Relaxed structures from a DFT study of interstitial H in amorphous In2O3

They can include metastable forms and reference structures, such as a clean host or a free molecule. Learned potentials proposed many of the starting structures, and made any amorphous part.

A periodic cell (HIn72O108, charge +1), relaxed in r2SCAN:
181
Lattice="13.5936 0 0 0 13.5936 0 0 0 13.5936" pbc="T T T"
O 9.863 4.407 0.008
O 3.626 2.926 0.203
In 10.774 8.902 0.186
O 3.431 11.542 0.201
O 0.072 12.317 0.176
In 11.673 12.996 0.363
In 7.274 10.169 0.504
O 8.209 11.931 0.467
O 12.786 4.665 0.693
O 1.147 6.733 0.667
In 5.698 7.31 0.681
O 4.007 8.573 0.717
O 9.645 0.402 0.961
O 12.068 1.507 0.968
In 7.975 4.8 0.963
O 11.863 7.195 1.074
In 4.686 4.465 1.237
O 5.327 0.786 1.307
O 13.502 9.672 1.465
In 2.293 9.836 1.511
O 2.439 0.147 1.618
In 1.152 4.756 1.605
In 10.967 5.36 1.574
In 0.461 1.09 1.698
O 7.013 8.553 1.782
In 4.306 12.435 1.873
In 10.164 2.137 1.987
O 6.244 5.678 2.035
O 1.465 2.841 2.123
O 8.222 2.973 2.114
O 9.166 6.263 2.093
O 10.255 9.518 2.112
In 3.38 1.921 2.187
O 3.092 5.335 2.186
O 5.963 11.035 2.169
In 13.567 7.65 2.277
In 9.124 12.321 2.256
O 11.251 12.221 2.408
In 6.646 1.783 2.72
O 11.063 3.791 2.923
In 8.895 8.13 2.931
In 12.086 10.267 2.906
O 4.976 3.027 3.032
O 3.124 10.978 2.996
O 1.847 8.406 3.127
O 7.84 0.145 3.347
O 0.551 5.868 3.341
In 5.709 9.21 3.431
O 13.431 0.801 3.585
O 8.385 11.027 3.745
In 2.83 6.614 3.791
O 4.721 13.208 3.832
O 4.706 7.432 3.878
In 6.545 12.145 4.016
O 10.473 1.304 4.092
In 6.369 6.082 4.073
O 12.697 8.482 4.057
In 11.913 13.166 4.222
O 7.3 8.002 4.343
O 2.776 1.885 4.354
O 13.054 11.291 4.461
H 3.279 1.089 4.621
In 11.331 3.105 4.822
O 9.901 8.567 4.824
In 3.533 11.752 4.91
In 0.997 9.068 4.955
O 5.44 10.552 5
O 8.214 5.565 5.064
In 8.852 0.476 5.276
In 0.82 1.451 5.312
O 2.674 4.891 5.255
In 0.551 5.171 5.284
In 4.137 3.278 5.394
O 13.312 3.293 5.37
O 5.645 4.68 5.43
O 7.383 2.037 5.502
In 9.403 10.543 5.51
O 10.319 12.448 5.54
O 2 13.152 5.602
O 1.839 7.258 5.873
In 11.588 8.109 5.974
O 2.133 10.471 6.003
O 7.173 12.723 6.028
O 12.814 0.123 6.092
In 8.465 7.396 6.119
In 7.516 4.025 6.188
In 0.445 11.859 6.233
O 4.502 1.423 6.303
O 10.384 3.768 6.512
O 12.831 6.276 6.455
O 13.246 9.233 6.68
O 7.917 9.54 6.71
In 6.309 0.85 6.959
In 6.238 10.936 7
O 4.361 12.067 6.972
In 3.184 5.807 7.165
O 10.286 6.966 7.193
O 10.597 9.997 7.248
O 9.349 0.689 7.331
O 1.509 1.74 7.298
In 3.051 0.245 7.35
O 3.975 3.947 7.52
In 11.321 13.28 7.484
In 11.456 5.234 7.723
In 0.576 7.619 7.705
O 7.407 6.731 7.804
In 3.182 10.462 7.962
O 13.007 11.843 8.05
In 9.763 2.621 8.225
O 7.743 3.571 8.207
O 5.11 9.649 8.232
O 11.679 1.627 8.434
O 4.159 6.926 8.551
In 8.939 9.725 8.568
In 0.149 2.242 8.739
O 1.623 6.074 8.662
O 1.828 9.086 8.731
In 12.217 10.003 8.678
O 7.566 11.425 8.683
O 2.263 12.272 8.689
O 13.074 4.218 8.75
O 6.788 0.769 8.941
In 5.959 7.819 8.873
O 12.559 7.955 9.022
O 3.964 0.937 9.095
O 10.154 4.525 9.238
In 8.553 13.233 9.192
In 3.86 2.97 9.264
In 8.195 5.464 9.297
O 10.599 12.595 9.36
In 2.666 7.59 9.898
O 7.493 8.986 9.944
In 0.497 12.368 9.899
O 10.444 9.584 10.042
O 9.247 1.522 10.062
O 1.951 3.159 10.107
O 13.466 0.729 10.221
In 7.24 2.338 10.305
In 0.607 4.984 10.336
O 6.56 6.464 10.43
In 3.605 13.053 10.445
In 11.339 1.018 10.506
In 11.304 7.614 10.6
In 6.739 10.858 10.662
O 12.812 10.923 10.728
O 5.265 3.232 10.837
O 9.475 6.639 10.84
O 4.77 11.422 10.819
O 8.021 4.156 11.056
O 8.448 12.047 11.15
In 10.634 11.367 11.207
O 12.137 5.713 11.267
O 1.399 6.698 11.405
O 3.861 8.283 11.388
O 1.955 12.12 11.381
In 10.201 4.519 11.476
O 11.463 2.818 11.561
In 7.882 7.77 11.685
In 6.064 4.995 11.868
O 7.029 1.071 12.046
O 3.547 0.826 12.103
O 10.716 13.364 12.095
In 2.256 2.607 12.181
O 0.823 4.14 12.337
O 12.291 8.406 12.32
O 6.174 9.682 12.424
In 3.987 10.113 12.366
In 8.591 13.512 12.733
In 13.466 10.328 12.798
In 13.182 6.465 12.901
In 5.318 1.783 12.99
In 2.771 7.306 12.995
O 8.872 9.032 13.006
O 0.823 1.41 13.148
In 12.81 2.913 13.077
O 4.439 5.904 13.149
O 7.222 6.383 13.134
O 1.794 9.447 13.052
O 11.331 10.902 13.179
In 1.98 13.088 13.201
O 6.294 3.682 13.59

A periodic cell (HIn72O108, charge +1), relaxed in HSE06:
181
Lattice="13.5936 0 0 0 13.5936 0 0 0 13.5936" pbc="T T T"
O 3.631 2.926 0.178
In 10.779 8.903 0.193
O 3.426 11.553 0.187
O 0.06 12.314 0.167
In 11.667 12.986 0.365
In 7.283 10.162 0.526
O 8.223 11.916 0.485
O 12.803 4.65 0.705
O 1.149 6.719 0.668
In 5.699 7.304 0.695
O 4.009 8.566 0.715
In 7.981 4.811 0.939
O 9.643 0.394 0.965
O 12.07 1.495 0.971
O 11.874 7.176 1.077
O 5.353 0.72 1.223
In 4.69 4.461 1.219
O 13.487 9.664 1.485
In 2.288 9.825 1.518
O 2.44 0.168 1.601
In 1.155 4.761 1.636
In 10.97 5.348 1.559
In 0.461 1.098 1.704
O 7.018 8.546 1.792
In 4.304 12.419 1.858
In 10.176 2.112 2
O 8.246 2.956 2.035
O 6.249 5.673 2.031
O 1.471 2.841 2.107
O 9.176 6.236 2.116
O 10.272 9.475 2.124
In 3.376 1.929 2.169
O 3.101 5.318 2.205
O 5.956 11.019 2.185
In 13.571 7.649 2.275
In 9.114 12.338 2.272
O 11.234 12.213 2.406
In 6.663 1.755 2.552
O 5.015 2.985 2.891
O 11.052 3.779 2.912
In 8.909 8.098 2.934
In 12.081 10.261 2.912
O 3.075 11.009 2.974
O 1.853 8.394 3.136
O 7.818 0.165 3.347
O 0.569 5.876 3.356
In 5.754 9.198 3.458
O 13.439 0.772 3.582
In 2.849 6.612 3.793
O 8.381 11.061 3.762
O 4.701 13.183 3.81
O 4.723 7.424 3.884
In 6.53 12.156 4.016
O 10.469 1.304 4.094
In 6.365 6.06 4.069
O 12.709 8.47 4.056
In 11.896 13.164 4.219
O 7.319 7.976 4.341
O 2.802 1.917 4.368
O 12.996 11.296 4.471
H 3.31 1.124 4.62
In 11.351 3.097 4.803
O 9.899 8.578 4.832
In 3.513 11.746 4.887
In 1 9.029 4.968
O 5.434 10.553 4.989
O 8.168 5.563 5.108
In 8.843 0.471 5.285
In 0.821 1.432 5.304
O 13.336 3.284 5.313
O 2.67 4.914 5.304
In 0.559 5.164 5.286
O 5.631 4.609 5.377
In 4.082 3.282 5.508
In 9.397 10.546 5.516
O 10.3 12.453 5.534
O 7.422 2.021 5.599
O 1.987 13.146 5.605
O 1.852 7.27 5.9
In 11.595 8.079 5.945
O 2.101 10.473 5.979
O 7.142 12.727 6.03
O 12.798 0.12 6.085
In 8.472 7.399 6.126
In 7.478 4.008 6.192
In 0.423 11.857 6.209
O 4.494 1.422 6.35
O 10.453 3.741 6.51
O 12.861 6.256 6.468
O 13.221 9.207 6.667
O 7.911 9.561 6.713
O 4.33 12.044 6.946
In 6.306 0.844 6.976
In 6.221 10.934 6.994
O 10.312 6.926 7.13
In 3.156 5.834 7.212
O 9.366 0.679 7.336
O 1.491 1.72 7.292
O 10.558 10.01 7.268
In 3.034 0.221 7.356
In 11.322 13.296 7.489
O 3.954 3.975 7.574
In 11.475 5.211 7.712
In 0.559 7.631 7.721
O 7.44 6.788 7.837
In 3.168 10.454 7.932
O 13.004 11.831 8.033
In 9.761 2.624 8.208
O 7.771 3.614 8.199
O 5.094 9.636 8.197
O 11.674 1.635 8.442
O 4.16 6.928 8.589
In 8.909 9.757 8.582
In 0.142 2.233 8.733
O 1.607 6.101 8.682
O 1.843 9.073 8.714
In 12.177 10.016 8.66
O 7.543 11.446 8.694
O 2.26 12.252 8.693
O 13.096 4.208 8.766
O 6.811 0.806 8.944
In 5.959 7.831 8.884
O 12.548 7.992 9.029
O 3.944 0.916 9.096
O 10.169 4.533 9.224
In 8.556 13.245 9.191
In 3.876 2.943 9.29
In 8.212 5.477 9.292
O 10.597 12.608 9.359
In 2.66 7.608 9.914
In 0.488 12.364 9.887
O 9.259 1.535 10.043
O 7.475 9.012 9.967
O 10.427 9.604 10.046
O 1.984 3.161 10.124
O 13.447 0.719 10.194
In 7.275 2.348 10.329
In 0.625 4.976 10.344
O 6.576 6.472 10.432
In 11.332 1.033 10.51
In 3.592 13.043 10.453
In 11.319 7.639 10.612
In 6.741 10.884 10.686
O 12.81 10.929 10.724
O 5.3 3.235 10.824
O 9.494 6.662 10.816
O 4.773 11.435 10.833
O 8.042 4.176 11.043
O 8.451 12.062 11.15
In 10.652 11.385 11.197
O 12.147 5.736 11.27
O 1.42 6.686 11.415
O 3.828 8.316 11.407
O 1.929 12.162 11.376
In 10.222 4.537 11.454
O 11.451 2.818 11.584
In 7.908 7.765 11.679
In 6.077 5.007 11.862
O 3.543 0.837 12.084
O 7.06 1.092 12.064
O 10.716 13.368 12.098
In 2.244 2.602 12.19
O 0.798 4.118 12.313
O 12.289 8.403 12.338
O 6.178 9.737 12.449
In 4.015 10.121 12.39
In 8.589 13.493 12.747
In 13.458 10.332 12.806
In 13.185 6.456 12.91
In 5.309 1.783 12.954
In 2.772 7.314 13.003
O 8.872 9.001 13.032
In 12.808 2.909 13.083
O 7.213 6.403 13.13
O 1.772 9.455 13.086
O 0.816 1.412 13.155
O 4.445 5.915 13.154
O 11.329 10.896 13.168
In 1.967 13.089 13.204
O 6.296 3.693 13.564
O 9.862 4.488 13.562

A periodic cell (HIn72O108, charge -1), relaxed in r2SCAN:
181
Lattice="13.5936 0 0 0 13.5936 0 0 0 13.5936" pbc="T T T"
O 9.864 4.497 0.005
O 3.635 2.849 0.246
In 10.745 8.921 0.19
O 3.438 11.559 0.194
O 0.1 12.464 0.365
In 11.621 13.008 0.356
In 7.217 10.161 0.524
O 8.288 11.846 0.464
O 1.169 6.741 0.642
O 12.752 4.736 0.686
O 4.003 8.546 0.729
In 5.672 7.264 0.752
O 9.609 0.369 0.985
O 12.046 1.494 0.959
In 7.977 4.793 0.962
O 5.643 0.538 1.105
O 11.865 7.247 1.071
In 4.688 4.393 1.252
O 13.538 9.734 1.409
In 2.361 9.877 1.505
O 2.55 0.224 1.582
In 0.432 0.879 1.595
In 1.141 4.772 1.581
In 10.951 5.436 1.625
O 7.008 8.532 1.802
In 4.363 12.506 1.828
O 1.234 2.794 1.88
In 10.151 2.104 1.985
O 8.209 2.944 2.088
O 6.243 5.623 2.055
O 9.125 6.312 2.1
O 10.25 9.562 2.119
In 0.033 7.689 2.2
O 5.956 11.008 2.166
O 3.085 5.233 2.255
In 9.143 12.245 2.28
In 3.137 2.047 2.417
O 11.267 12.25 2.41
In 6.644 1.666 2.58
O 11.035 3.776 2.834
O 4.99 2.898 2.894
In 12.12 10.327 2.856
In 8.889 8.178 2.971
O 3.126 11.082 2.971
O 1.864 8.474 3.104
O 7.89 0.11 3.35
O 0.621 5.905 3.342
O 13.548 0.668 3.542
In 5.724 9.205 3.453
O 8.354 10.931 3.741
In 2.798 6.663 3.799
O 4.714 7.41 3.796
O 4.815 13.244 3.784
O 12.728 8.531 3.879
In 6.571 12.125 4.009
O 10.5 1.38 4.1
In 6.379 6.07 4.089
In 11.936 13.222 4.215
H 11.375 6.012 4.302
O 2.539 2.37 4.385
O 7.295 7.995 4.391
O 13.116 11.262 4.466
In 11.209 3.285 4.785
O 9.917 8.593 4.864
In 0.915 9.169 4.925
In 3.544 11.852 4.867
O 5.416 10.559 4.995
O 8.202 5.57 5.122
In 0.861 1.485 5.25
In 0.587 4.986 5.2
In 8.884 0.5 5.256
O 13.199 3.219 5.331
O 2.689 5.043 5.316
In 4.053 3.276 5.449
O 5.639 4.604 5.373
In 11.641 7.462 5.427
O 10.301 12.475 5.35
In 9.432 10.548 5.513
O 7.456 2.028 5.586
O 2.028 13.221 5.564
O 1.88 7.449 5.864
O 2.091 10.54 5.982
O 7.188 12.693 6.02
O 12.792 0.1 6.128
In 7.485 4.018 6.221
In 8.514 7.408 6.17
In 0.479 11.963 6.223
O 4.548 1.454 6.333
O 13.003 6.058 6.529
O 12.96 8.982 6.506
O 10.336 3.794 6.553
O 7.945 9.53 6.758
O 4.353 12.095 6.945
In 6.338 0.822 6.962
In 6.224 10.94 6.984
O 10.398 6.96 7.145
In 3.161 5.889 7.194
In 3.066 0.306 7.305
O 9.353 0.6 7.342
O 1.497 1.768 7.282
O 10.407 10.683 7.397
O 3.949 4.009 7.539
In 11.266 13.116 7.482
In 0.538 7.597 7.611
In 11.491 5.206 7.783
O 7.427 6.747 7.839
In 3.161 10.482 7.904
O 13.024 11.698 8.035
In 9.765 2.58 8.211
O 7.738 3.579 8.242
O 5.081 9.629 8.159
In 12.091 9.838 8.329
O 11.655 1.579 8.413
O 4.148 6.948 8.61
In 8.871 9.868 8.629
O 2.243 12.303 8.648
In 0.103 2.184 8.701
O 1.601 6.109 8.679
O 1.778 9.117 8.653
O 7.462 11.492 8.715
O 13.071 4.16 8.829
In 5.955 7.839 8.891
O 6.795 0.788 8.951
O 3.95 0.972 9.075
O 12.616 7.955 9.051
In 8.554 13.254 9.24
In 3.861 3.005 9.268
O 10.159 4.502 9.262
In 8.212 5.465 9.319
O 10.631 12.689 9.461
In 2.589 7.654 9.878
In 0.479 12.291 9.874
O 7.454 9.027 9.984
O 10.475 9.594 9.974
O 9.252 1.562 10.062
O 13.47 0.671 10.17
O 1.991 3.194 10.165
In 7.249 2.37 10.302
In 0.636 4.97 10.357
O 6.56 6.475 10.444
In 3.565 13.073 10.387
In 11.35 1.02 10.514
In 11.32 7.65 10.593
In 6.701 10.907 10.704
O 4.713 11.422 10.723
O 5.279 3.257 10.821
O 9.487 6.666 10.822
O 12.837 10.999 10.905
O 8.033 4.182 11.084
O 12.14 5.729 11.245
In 10.711 11.373 11.192
O 8.453 12.031 11.151
O 1.387 6.721 11.411
O 3.836 8.315 11.351
O 1.965 12.087 11.372
In 10.232 4.517 11.486
O 11.495 2.812 11.606
In 7.886 7.754 11.687
In 6.057 4.999 11.881
O 7.044 1.066 12.004
O 3.563 0.813 12.067
O 10.679 13.377 12.111
In 2.275 2.625 12.224
O 12.271 8.424 12.328
In 3.918 10.167 12.298
O 0.843 4.174 12.396
O 6.098 9.786 12.441
In 13.478 10.356 12.849
In 8.553 13.479 12.764
In 13.165 6.474 12.894
O 0.813 1.371 13.034
In 5.324 1.739 12.996
In 2.791 7.32 12.971
O 8.839 9.029 13.008
O 1.82 9.476 13.043
In 12.842 2.926 13.143
O 4.418 5.881 13.172
O 7.192 6.397 13.152
O 11.337 10.922 13.224
In 2.033 13.118 13.161
O 6.299 3.666 13.571

A periodic cell (HIn72O108, charge -1), relaxed in HSE06:
181
Lattice="13.5936 0 0 0 13.5936 0 0 0 13.5936" pbc="T T T"
O 3.649 2.868 0.217
In 10.759 8.92 0.194
O 3.438 11.57 0.192
O 0.094 12.491 0.383
In 11.62 13.005 0.362
In 7.233 10.157 0.544
O 8.281 11.85 0.487
O 1.165 6.727 0.636
O 12.764 4.711 0.696
In 5.684 7.268 0.742
O 4.008 8.538 0.721
In 7.983 4.803 0.941
O 9.608 0.376 0.984
O 12.048 1.494 0.955
O 5.644 0.513 1.082
O 11.88 7.223 1.065
In 4.693 4.402 1.226
O 13.517 9.73 1.42
In 2.367 9.861 1.514
O 2.553 0.241 1.582
In 0.434 0.897 1.604
In 1.137 4.769 1.603
In 10.957 5.419 1.61
O 7.013 8.528 1.805
In 4.354 12.492 1.831
O 1.264 2.796 1.894
In 10.162 2.098 1.987
O 8.227 2.938 2.031
O 6.244 5.631 2.046
O 9.136 6.282 2.111
O 10.274 9.505 2.131
O 3.091 5.229 2.243
In 0.033 7.688 2.195
O 5.945 10.99 2.18
In 9.127 12.284 2.293
In 3.158 2.05 2.415
O 11.24 12.242 2.406
In 6.667 1.668 2.495
O 5.018 2.879 2.802
O 11.017 3.775 2.842
In 12.113 10.323 2.862
In 8.905 8.139 2.969
O 3.085 11.092 2.962
O 1.875 8.447 3.103
O 0.639 5.909 3.347
O 7.859 0.128 3.356
O 13.524 0.674 3.543
In 5.759 9.189 3.473
O 8.35 10.969 3.744
In 2.818 6.639 3.789
O 4.722 7.407 3.825
O 4.786 13.206 3.782
O 12.759 8.538 3.885
In 6.551 12.127 4.012
O 10.486 1.372 4.096
In 6.369 6.054 4.083
In 11.916 13.214 4.215
H 11.422 6.039 4.278
O 2.58 2.335 4.391
O 7.313 7.971 4.379
O 13.034 11.295 4.471
In 11.249 3.246 4.774
O 9.911 8.595 4.868
In 0.94 9.108 4.937
In 3.521 11.835 4.858
O 5.418 10.548 4.991
In 0.88 1.471 5.228
In 0.582 5.013 5.207
O 8.152 5.566 5.156
In 8.867 0.496 5.261
O 13.239 3.223 5.289
O 5.613 4.562 5.333
O 2.676 5.043 5.339
In 11.641 7.465 5.421
O 10.27 12.479 5.35
In 4.015 3.266 5.519
In 9.415 10.547 5.506
O 7.467 2.022 5.638
O 2.006 13.197 5.58
O 1.878 7.427 5.887
O 2.054 10.528 5.964
O 7.147 12.698 6.024
O 12.766 0.093 6.13
In 7.429 4.008 6.22
In 8.518 7.404 6.172
In 0.442 11.948 6.201
O 4.536 1.452 6.393
O 10.411 3.759 6.545
O 13.007 6.055 6.546
O 12.963 8.964 6.5
O 7.941 9.543 6.763
O 4.317 12.061 6.924
In 6.335 0.82 6.976
In 6.207 10.934 6.982
O 10.403 6.928 7.109
In 3.146 5.891 7.218
In 3.047 0.276 7.319
O 9.343 0.594 7.342
O 1.475 1.741 7.27
O 10.386 10.674 7.386
In 11.249 13.126 7.482
O 3.938 4.018 7.566
In 0.527 7.598 7.633
In 11.498 5.184 7.767
O 7.448 6.786 7.859
In 3.143 10.47 7.886
O 13.019 11.688 8.031
In 9.743 2.586 8.19
O 7.758 3.617 8.222
O 5.07 9.626 8.153
In 12.067 9.842 8.287
O 11.618 1.58 8.406
In 0.045 2.163 8.636
O 4.155 6.951 8.614
O 1.8 9.09 8.643
In 8.854 9.895 8.636
O 1.6 6.12 8.686
O 7.446 11.504 8.72
O 2.245 12.276 8.664
O 13.092 4.143 8.837
In 5.959 7.847 8.893
O 6.807 0.823 8.955
O 12.601 7.996 9.047
O 3.914 0.954 9.087
O 10.169 4.509 9.245
In 8.543 13.263 9.241
In 3.901 2.983 9.279
In 8.23 5.48 9.31
O 10.616 12.696 9.455
In 2.603 7.652 9.885
In 0.474 12.305 9.871
O 9.253 1.568 10.042
O 7.448 9.047 9.995
O 10.47 9.621 9.967
O 13.439 0.678 10.123
O 2.088 3.252 10.214
In 7.277 2.377 10.332
In 0.676 4.948 10.351
O 6.578 6.488 10.444
In 3.564 13.068 10.412
In 11.332 1.03 10.511
In 11.335 7.676 10.6
In 6.701 10.917 10.72
O 5.332 3.274 10.792
O 9.503 6.694 10.793
O 4.724 11.439 10.771
O 12.854 11.037 10.943
O 8.06 4.201 11.065
O 8.441 12.048 11.15
O 12.137 5.75 11.246
In 10.739 11.386 11.184
O 1.412 6.703 11.41
O 3.805 8.341 11.37
O 1.942 12.151 11.377
In 10.25 4.534 11.468
O 11.473 2.806 11.616
In 7.914 7.756 11.679
In 6.075 5.011 11.869
O 7.071 1.089 12.035
O 3.575 0.823 12.073
O 10.682 13.375 12.113
In 2.278 2.638 12.235
O 12.274 8.42 12.339
In 3.951 10.164 12.337
O 0.807 4.158 12.368
O 6.114 9.813 12.466
In 8.557 13.464 12.77
In 13.169 6.451 12.892
In 13.477 10.364 12.869
O 0.821 1.389 13.046
In 5.324 1.734 12.993
In 2.79 7.319 12.974
O 8.85 9.006 13.028
In 12.837 2.918 13.129
O 7.195 6.411 13.14
O 1.812 9.492 13.079
O 4.433 5.897 13.165
O 11.336 10.921 13.221
In 2.032 13.132 13.176
O 6.305 3.683 13.549
O 9.864 4.549 13.57

A periodic cell (HIn72O108, charge -1), relaxed in r2SCAN:
181
Lattice="13.5936 0 0 0 13.5936 0 0 0 13.5936" pbc="T T T"
O 9.826 4.397 0.006
O 3.619 2.847 0.218
O 3.496 11.543 0.193
In 10.865 8.924 0.254
O 0.099 12.405 0.343
O 8.305 11.857 0.424
In 11.615 12.982 0.359
In 7.361 10.099 0.517
O 12.757 4.652 0.672
O 1.139 6.712 0.67
O 4.064 8.612 0.661
In 5.651 7.228 0.844
O 9.622 0.373 0.971
O 12.048 1.467 0.952
In 7.946 4.749 0.995
O 5.662 0.536 1.094
O 11.812 7.128 1.052
In 4.634 4.393 1.264
O 13.043 9.59 1.352
In 2.499 9.852 1.52
O 2.546 0.164 1.592
In 0.432 0.862 1.594
In 10.936 5.32 1.568
In 1.091 4.755 1.675
O 1.254 2.764 1.831
O 7.024 8.514 1.802
In 4.434 12.498 1.822
In 10.168 2.097 2.002
O 8.223 2.907 2.102
O 6.23 5.562 2.092
O 10.098 9.523 2.122
O 9.139 6.189 2.166
In 13.508 7.676 2.236
O 6.048 11.024 2.162
O 3.039 5.229 2.315
In 9.095 12.276 2.26
In 3.143 2.006 2.384
O 11.216 12.214 2.442
In 6.636 1.665 2.599
O 4.974 2.876 2.837
O 11.05 3.762 2.921
In 8.841 8.057 2.971
O 1.752 8.515 3.021
In 11.921 10.245 2.968
O 3.261 11.022 2.992
O 0.467 5.899 3.341
O 7.892 0.121 3.369
In 5.708 9.248 3.426
O 13.502 0.706 3.536
O 4.661 7.444 3.461
In 2.759 6.69 3.844
O 8.39 11.006 3.792
O 4.834 13.247 3.786
O 12.574 8.478 4.026
In 6.582 12.13 4.049
O 10.512 1.296 4.113
In 6.242 6.074 4.12
In 11.945 13.166 4.219
O 2.549 2.297 4.346
O 7.206 7.974 4.385
O 13.144 11.223 4.44
In 11.323 3.129 4.834
O 9.836 8.529 4.856
In 0.856 9.238 4.856
In 3.566 11.866 4.889
O 5.431 10.562 5.017
O 8.103 5.564 5.132
In 0.865 1.513 5.245
In 8.888 0.45 5.288
O 5.605 4.489 5.28
In 0.571 5.208 5.319
O 13.286 3.329 5.374
O 2.651 5.052 5.364
In 3.95 3.269 5.479
O 10.37 12.417 5.535
O 7.447 1.981 5.588
O 1.614 7.419 5.638
In 9.386 10.53 5.552
O 2.024 13.203 5.577
In 11.548 8.069 5.981
O 2.133 10.53 5.959
O 12.84 0.142 6.075
O 7.211 12.678 6.06
In 7.421 3.973 6.194
In 8.392 7.378 6.166
In 0.486 11.93 6.237
O 4.508 1.423 6.313
H 4.511 7.1 6.254
O 10.373 3.787 6.519
O 12.771 6.271 6.452
O 13.175 9.251 6.678
O 7.897 9.513 6.735
In 6.292 0.804 6.955
In 6.231 10.896 7.024
O 4.389 12.087 6.98
In 3.536 5.964 7.212
O 10.235 6.974 7.245
In 3.051 0.298 7.33
O 9.395 0.659 7.335
O 1.502 1.763 7.284
O 10.566 9.996 7.266
O 4.05 3.984 7.543
In 11.36 13.295 7.489
In 0.614 7.628 7.592
In 11.448 5.24 7.746
O 7.361 6.737 7.876
In 3.177 10.48 7.899
O 13.02 11.843 8.043
In 9.751 2.621 8.203
O 7.731 3.58 8.226
O 5.071 9.586 8.219
O 11.688 1.656 8.423
O 1.686 6.121 8.544
In 8.934 9.67 8.592
In 12.236 9.981 8.64
In 0.16 2.258 8.728
O 13.095 4.237 8.742
O 1.858 9.081 8.66
O 7.582 11.404 8.687
O 2.266 12.29 8.665
O 6.804 0.753 8.934
In 5.918 7.795 8.99
O 12.613 7.944 9.015
O 3.953 0.971 9.093
O 4.248 6.639 9.085
O 10.16 4.508 9.246
In 8.572 13.231 9.181
In 3.876 3.018 9.278
In 8.211 5.467 9.326
O 10.627 12.611 9.359
In 2.615 7.606 9.907
In 0.51 12.364 9.898
O 9.261 1.534 10.034
O 7.502 8.973 9.985
O 10.477 9.587 10.033
O 1.963 3.168 10.107
O 13.463 0.718 10.181
In 7.248 2.351 10.286
In 0.652 5 10.297
In 3.622 13.052 10.406
In 11.345 1.044 10.503
O 6.647 6.469 10.531
In 11.345 7.619 10.599
In 6.789 10.871 10.674
O 5.282 3.245 10.843
O 12.837 10.931 10.752
O 4.817 11.447 10.794
O 9.515 6.637 10.851
O 8.043 4.149 11.073
O 8.48 12.063 11.136
O 12.149 5.702 11.24
In 10.655 11.387 11.181
O 1.383 6.702 11.4
O 3.756 8.371 11.424
O 1.979 12.091 11.372
In 10.221 4.51 11.486
O 11.488 2.817 11.591
In 7.928 7.732 11.753
In 6.059 5 11.908
O 7.044 1.075 11.997
O 3.565 0.801 12.073
O 10.702 13.391 12.082
In 2.26 2.606 12.2
O 0.818 4.14 12.311
O 12.312 8.395 12.319
O 6.235 9.728 12.422
In 4.091 10.144 12.368
In 8.563 13.509 12.744
In 13.174 6.416 12.898
In 13.441 10.334 12.853
O 0.816 1.328 13.027
In 5.324 1.751 12.989
In 2.751 7.332 13.009
O 8.95 8.995 13.025
In 12.859 2.882 13.107
O 4.393 5.9 13.219
O 7.191 6.38 13.221
O 1.724 9.467 13.2
O 11.33 10.948 13.151
In 2.052 13.083 13.174
O 6.275 3.663 13.582
